Relaxed surfaces of NbPO5 (Pna21)

Miller indices refer to the conventional cell with roughly a = 11.4 Å, b = 6.7 Å, c = 5.3 Å. A slab's termination, or an adsorbate's site, needn't be the most stable one. Unless it was free, the lattice is the bulk crystal's, which may come from another functional.

A (100) slab (4 Nb, 20 O and 4 P atoms), relaxed in r2SCAN:
28
Lattice="5.3511 0 0 0 6.7033 0 0 0 25.9994" pbc="T T F"
O 1.1 2.355 6.917
O 3.143 0.859 8.416
Nb 1.421 1.718 8.438
O 3.888 5.103 8.43
O 0.155 0.352 8.841
P 4.067 6.427 9.007
O 1.187 3.127 9.759
O 3.835 6.52 10.555
P 1.233 3.536 11.257
O 2.553 4.248 11.498
O 0.044 4.424 11.566
O 1.186 2.245 12.079
Nb 3.851 5.592 12.265
O 5.122 0.079 13.049
O 2.447 6.624 12.95
Nb 1.175 1.111 13.735
O 3.862 4.459 13.921
O 2.72 2.279 14.433
O 5.228 2.455 14.502
P 3.909 3.168 14.742
O 1.16 0.184 15.445
O 3.862 3.576 16.24
P 1.392 0.276 16.992
O 2.83 6.351 17.158
O 1.212 1.6 17.569
Nb 4.097 4.986 17.561
O 0.467 5.844 17.583
O 3.775 4.348 19.082

A (110) slab (8 Nb, 40 O and 8 P atoms), relaxed in r2SCAN with the first 20 atoms held:
56
Lattice="5.3511 0 0 0 13.164 0 0 0 26.1826" pbc="T T F"
P 4.064 3.47 11.258
O 4.005 11.222 11.634
O 3.977 2.001 11.696
O 0.049 4.027 11.727
Nb 4.009 0.037 11.764
O 2.894 4.242 11.853
O 3.977 8.768 12.009
Nb 1.333 5.401 12.485
O 5.231 6.478 13.023
O 2.555 13.155 12.967
O 5.231 0.009 13.215
O 2.555 6.686 13.159
Nb 4.009 7.763 13.698
O 1.301 4.396 14.173
O 0.219 8.922 14.329
Nb 1.333 13.127 14.418
O 1.33 1.942 14.549
O 2.725 9.137 14.456
O 1.301 11.163 14.487
P 1.389 9.694 14.924
O 3.949 4.12 6.802
O 1.373 9.825 7.138
Nb 4.376 4.746 8.298
O 0.815 5.507 8.293
O 1.221 1.34 8.629
O 3.146 6.132 8.842
O 1.357 7.889 8.842
Nb 1.521 10.031 8.808
O 1.359 11.918 8.79
P 1.662 6.485 9.171
P 1.373 0.184 9.516
O 3.995 3.501 9.701
O 3.248 9.714 9.757
O 2.735 0.096 10.251
O 0.259 9.769 10.38
O 0.233 0.029 10.555
O 1.394 6.163 10.64
P 4.206 9.89 10.948
P 1.53 3.274 15.235
O 4.07 7.001 15.542
O 2.909 13.135 15.628
O 2.935 3.395 15.803
O 0.06 13.068 15.932
O 0.573 3.45 16.425
O 1.319 9.663 16.481
P 4.049 12.98 16.666
P 4.338 6.679 17.011
O 4.033 5.275 17.34
O 0.47 7.032 17.341
O 4.034 1.246 17.393
Nb 4.196 3.133 17.375
O 3.896 11.824 17.554
O 3.49 7.657 17.889
Nb 1.701 8.418 17.885
O 4.048 3.339 19.045
O 1.274 9.044 19.381

A (210) slab (12 Nb, 60 O and 12 P atoms), relaxed in r2SCAN with the first 30 atoms held:
84
Lattice="5.3511 0 0 0 17.5525 0 0 0 27.7004" pbc="T T F"
O 5.231 6.096 11.657
O 2.555 6.337 11.717
O 3.977 1.431 11.875
Nb 4.009 7.531 11.872
O 2.894 13.263 12.037
O 0.219 8.833 12.087
O 2.725 9.078 12.136
O 0.049 13.353 12.27
P 1.389 9.758 12.395
Nb 4.009 17.151 12.585
P 4.064 13.722 12.897
O 4.005 15.239 13.112
O 1.301 4.507 13.428
O 2.555 17.503 13.736
O 4.005 7.33 13.845
O 1.33 10.223 13.855
O 5.231 0.05 13.964
O 3.977 13.045 14.273
O 1.33 2.314 14.588
P 1.389 3.831 14.803
Nb 1.333 0.402 15.116
P 4.064 7.795 15.305
O 2.725 4.2 15.43
O 0.049 8.475 15.565
O 2.894 8.719 15.614
O 0.219 4.289 15.663
Nb 1.333 10.022 15.829
O 1.301 16.121 15.826
O 5.231 11.216 15.984
O 2.555 11.457 16.043
O 4.719 2.83 6.754
O 4.141 11.956 7.035
O 0.882 5.14 7.18
O 4.433 7.514 7.447
Nb 4.838 3.862 8.055
O 3.239 4.95 8.081
P 1.856 5.595 8.263
O 2.081 7.124 8.422
O 3.122 9.501 8.45
P 3.539 8.024 8.476
Nb 3.824 11.431 8.608
O 1.248 17.004 9.117
O 2.396 12.418 9.265
O 4.306 2.612 9.499
O 1.165 4.949 9.496
O 5.18 12.169 9.717
O 3.985 7.771 9.935
O 1.262 14.737 10.312
P 1.354 16.361 10.424
Nb 1.28 12.913 10.744
P 4.125 2.714 11.065
O 2.69 16.585 11.175
O 2.914 3.622 11.285
O 0.199 16.697 11.411
O 0.082 3.373 11.484
O 1.351 10.997 11.517
Nb 1.338 4.9 11.609
Nb 4.013 12.652 16.091
O 4.026 6.555 16.183
O 2.758 14.18 16.217
O 2.875 0.855 16.289
O 0.238 13.93 16.416
O 0.014 0.967 16.525
P 1.449 14.838 16.636
Nb 3.955 4.64 16.957
P 4.029 1.191 17.277
O 3.937 2.816 17.389
O 1.31 9.782 17.765
O 2.504 5.383 17.983
O 3.841 12.603 18.204
O 1.631 14.941 18.201
O 5.072 5.134 18.435
O 3.924 0.549 18.583
Nb 1.149 6.121 19.092
P 0.863 9.529 19.224
O 0.446 8.052 19.251
O 4.757 10.428 19.278
P 4.532 11.957 19.438
O 0.564 12.602 19.619
Nb 2.163 13.69 19.645
O 1.757 10.039 20.253
O 3.557 12.413 20.52
O 1.465 5.596 20.666
O 2.043 14.723 20.947

A (201) slab (12 Nb, 60 O and 12 P atoms), relaxed in r2SCAN with the first 34 atoms held:
84
Lattice="6.7033 0 0 0 15.5851 0 0 0 26.3291" pbc="T T F"
O 4.228 4.385 11.159
O 5.827 12.177 11.159
O 0.876 0.616 11.28
O 2.475 8.409 11.28
O 6.521 2.85 11.432
O 3.534 10.642 11.432
Nb 1.123 6.948 11.666
Nb 2.228 14.74 11.666
O 6.592 5.554 12.031
O 3.463 13.347 12.031
Nb 5.58 4.082 12.64
Nb 4.475 11.875 12.64
O 3.17 0.432 12.828
O 0.182 8.224 12.828
O 4.446 2.518 13.31
O 2.257 6.367 13.265
O 5.609 10.311 13.31
O 1.095 14.16 13.265
O 4.46 5.274 13.761
O 5.595 13.067 13.761
P 3.541 1.453 13.912
P 6.514 9.245 13.912
O 0.111 3.797 14.052
O 3.24 11.59 14.052
O 2.243 2.086 14.43
P 3.162 5.827 14.364
O 1.108 9.878 14.43
P 0.19 13.619 14.364
O 4.228 0.71 15.049
O 5.827 8.503 15.049
O 2.475 4.734 15.17
O 0.876 12.527 15.17
O 3.534 6.968 15.321
O 6.521 14.76 15.321
O 1.675 3.287 6.835
O 1.677 11.079 6.835
O 5.38 6.836 7.563
O 4.675 14.629 7.563
O 3.756 1.642 7.971
O 6.299 9.435 7.971
Nb 2.61 3.063 8.229
Nb 0.742 10.855 8.229
O 3.546 4.71 8.773
O 6.509 12.502 8.773
Nb 4.555 0.088 8.889
Nb 5.5 7.881 8.889
O 6.057 1.4 9.419
O 3.998 9.192 9.419
O 1.559 2.486 9.751
O 1.793 10.278 9.751
O 4.444 6.645 10.129
O 0.276 7.495 10.071
O 5.611 14.437 10.129
O 3.076 15.288 10.071
P 3.634 5.376 10.168
P 6.421 13.169 10.168
P 0.373 1.795 10.469
P 2.978 9.587 10.469
O 2.197 5.677 10.594
O 1.155 13.469 10.594
Nb 1.085 3.247 15.514
Nb 2.267 11.04 15.514
O 6.688 1.898 16.059
O 3.367 9.69 16.059
Nb 5.744 0.244 16.719
Nb 4.311 8.036 16.719
O 0.245 4.531 16.774
O 3.107 12.324 16.774
O 2.473 2.834 17.197
O 5.66 6.585 17.218
O 0.878 10.627 17.197
O 4.395 14.378 17.218
O 4.49 4.345 17.392
O 5.565 12.138 17.392
P 3.904 2.97 17.488
P 6.151 10.763 17.488
P 6.034 5.228 17.782
P 4.021 13.02 17.782
O 4.705 1.811 17.901
O 5.35 9.604 17.901
O 3.23 7.702 17.976
O 0.121 15.494 17.976
O 6.245 5.011 19.198
O 3.81 12.804 19.198
